Relaxed crystal structures

GeS2 (P21/c), relaxed in r2SCAN+rVV10:
{"group": "P2_1/c", "cell": {"a": 6.101, "b": 8.135, "c": 5.971, "beta": 101.66}, "sites": [["Ge", "4e", 0.1277, 0.1363, 0.1263], ["S", "4e", 0.2392, 0.6049, 0.5085], ["S", "4e", 0.2589, 0.1345, 0.5015]]}
